Relaxed surfaces of TiSc2N3 (C2/m)

Miller indices refer to the conventional cell with roughly a = 5.4 Å, b = 9.3 Å, c = 5.4 Å, beta = 109.5°. A slab's termination, or an adsorbate's site, needn't be the most stable one. Unless it was free, the lattice is the bulk crystal's, which may come from another functional.

A (131) slab (30 N, 20 Sc and 10 Ti atoms), relaxed in r2SCAN:
60
Lattice="6.9535 0 0 2.7919 8.3363 0 0 0 23.79" pbc="T T F"
Sc 5.932 0.352 7.538
N 3.736 1.075 7.486
N 6.686 2.468 7.504
Sc 4.513 3.127 7.543
N 2.349 3.774 7.524
Sc 3.113 5.888 7.53
N 7.984 6.518 7.489
Sc 5.905 7.286 7.522
N 5.273 5.176 7.553
N 3.836 8.046 7.55
Ti 1.733 1.746 7.695
Ti 7.298 4.495 7.695
N 1.731 1.699 9.636
N 7.263 4.525 9.636
N 5.946 0.33 9.691
Sc 3.844 1.029 9.719
Sc 6.576 2.417 9.74
N 4.531 3.165 9.706
Sc 2.467 3.835 9.745
Ti 5.2 5.221 9.727
N 3.19 5.93 9.661
Sc 8.002 6.615 9.724
N 5.86 7.262 9.666
Ti 3.82 7.954 9.729
N 5.216 5.17 11.845
N 3.799 8.005 11.837
Ti 5.916 0.338 11.895
N 3.877 1.071 11.89
Sc 1.743 1.738 11.895
N 6.563 2.404 11.9
Ti 4.524 3.137 11.895
Sc 7.314 4.518 11.903
Sc 3.139 5.906 11.895
N 8.016 6.641 11.945
Sc 5.918 7.293 11.887
N 2.48 3.807 11.953
Sc 3.864 1.058 14.05
Sc 3.811 7.977 14.045
N 5.909 0.311 14.084
Sc 6.596 2.446 14.071
N 4.494 3.145 14.099
Ti 2.458 3.858 14.061
N 7.372 4.549 14.124
Sc 5.23 5.197 14.066
N 3.089 5.882 14.129
Ti 8.032 6.591 14.063
N 1.755 1.776 14.154
N 5.969 7.286 14.154
Ti 1.753 1.729 16.095
Ti 5.934 7.317 16.095
Sc 5.927 0.348 16.247
N 2.443 3.766 16.24
N 7.959 6.635 16.237
N 3.754 1.007 16.286
N 6.704 2.4 16.304
Sc 4.508 3.123 16.252
Sc 7.327 4.525 16.268
N 5.248 5.294 16.301
Sc 3.166 5.923 16.26
N 3.93 8.037 16.266

A (10-1) slab (30 N, 20 Sc and 10 Ti atoms), relaxed in r2SCAN:
60
Lattice="6.223 0 0 0 9.3149 0 0 0 23.787" pbc="T T F"
N 1.458 0 7.501
N 4.768 0 7.519
Sc 3.112 1.554 7.54
N 4.715 3.043 7.487
N 1.524 3.055 7.549
Sc 0.009 4.657 7.523
Sc 3.105 4.657 7.527
N 1.524 6.26 7.549
N 4.715 6.272 7.487
Sc 3.112 7.761 7.54
Ti 0.003 1.536 7.691
Ti 0.003 7.778 7.691
N 0.018 1.58 9.633
N 0.018 7.734 9.633
Sc 1.58 0 9.738
Sc 4.625 0 9.735
N 3.081 1.585 9.706
Ti 1.572 3.13 9.726
Sc 4.653 3.119 9.725
N 0.069 4.657 9.667
N 3.047 4.657 9.65
Ti 1.572 6.185 9.726
Sc 4.653 6.196 9.725
N 3.081 7.73 9.706
N 1.57 3.075 11.843
N 1.57 6.24 11.843
N 1.606 0 11.891
N 4.597 0 11.896
Ti 3.102 1.561 11.893
Sc 6.213 1.552 11.893
N 4.634 3.075 11.944
Sc 3.102 4.657 11.893
Sc 6.213 4.657 11.893
N 4.634 6.24 11.944
Ti 3.102 7.754 11.893
Sc 6.213 7.762 11.893
Sc 4.624 0 14.049
Sc 1.578 0 14.052
N 3.123 1.585 14.081
Sc 1.551 3.119 14.062
Ti 4.632 3.13 14.061
N 3.156 4.657 14.137
N 6.134 4.657 14.12
Sc 1.551 6.196 14.062
Ti 4.632 6.185 14.061
N 3.123 7.73 14.081
N 6.185 1.58 14.154
N 6.185 7.734 14.154
Ti 6.201 1.536 16.096
Ti 6.201 7.778 16.096
Sc 3.092 1.554 16.247
N 4.68 3.055 16.238
N 4.68 6.26 16.238
Sc 3.092 7.761 16.247
N 1.436 0 16.268
N 4.746 0 16.286
N 1.489 3.043 16.299
Sc 3.098 4.657 16.26
Sc 6.194 4.657 16.264
N 1.489 6.272 16.299
